Relaxed structures: Im-3m Cr(110) on Pm-3m VTc(110)

1 cell of Cr(110) on 1 of VTc(110), with [001] along [001]; the film is strained by +1.8% and +1.8% in the plane and −1.9% along its normal. The learned potential PET-MAD placed the film on the substrate, for up to three pairs of terminations. DFT then relaxed up to 6 Å on each side of the interface, with the rest of the substrate held and the rest of the film rigid, and the same atoms of each slab alone.

The interface (12 Cr, 6 Tc and 6 V atoms), relaxed in r2SCAN+rVV10:
24
Lattice="3.0031 0 0 0 4.247 0 0 0 35.84" pbc="T T F"
V 0.007 2.121 6.546
Tc 1.509 4.243 6.573
Tc 1.502 2.121 8.598
V 0.003 4.245 8.575
V 3.002 2.123 10.696
Tc 1.502 4.246 10.689
V 0 0 12.783
Tc 1.501 2.123 12.802
Tc 1.502 0.001 14.909
V 0 2.124 14.872
V 0.001 0.002 16.973
Tc 1.504 2.126 17.014
Cr 1.504 0.003 19.111
Cr 0.003 2.126 19.091
Cr 0.003 0.004 21.149
Cr 1.505 2.127 21.156
Cr 1.505 0.004 23.217
Cr 0.004 2.127 23.216
Cr 0.004 0.004 25.287
Cr 1.506 2.128 25.287
Cr 1.506 0.004 27.333
Cr 0.004 2.128 27.333
Cr 0.004 0.004 29.379
Cr 1.506 2.128 29.379

The slab of Pm-3m VTc(110) alone (6 Tc and 6 V atoms), relaxed in r2SCAN+rVV10:
12
Lattice="3.0031 0 0 0 4.247 0 0 0 24" pbc="T T F"
V 0.007 2.121 6.81
Tc 1.509 4.243 6.837
V 0.003 4.245 8.839
Tc 1.502 2.121 8.862
V 3.002 2.123 10.96
Tc 1.502 4.246 10.953
Tc 1.501 2.123 13.081
V 0 4.246 13.073
V 3.002 2.123 15.203
Tc 1.502 4.246 15.193
Tc 1.501 2.123 17.233
V 0 4.246 17.209

The strained slab of Im-3m Cr(110) alone (12 Cr atoms), relaxed in r2SCAN+rVV10:
12
Lattice="3.0031 0 0 0 4.247 0 0 0 24" pbc="T T F"
Cr 1.505 0.005 6.852
Cr 0.003 2.128 6.852
Cr 0.003 0.005 8.907
Cr 1.505 2.128 8.907
Cr 1.505 0.005 10.964
Cr 0.003 2.128 10.964
Cr 0.003 0.005 13.023
Cr 1.505 2.128 13.023
Cr 1.505 0.005 15.069
Cr 0.003 2.128 15.069
Cr 0.003 0.005 17.114
Cr 1.505 2.128 17.114
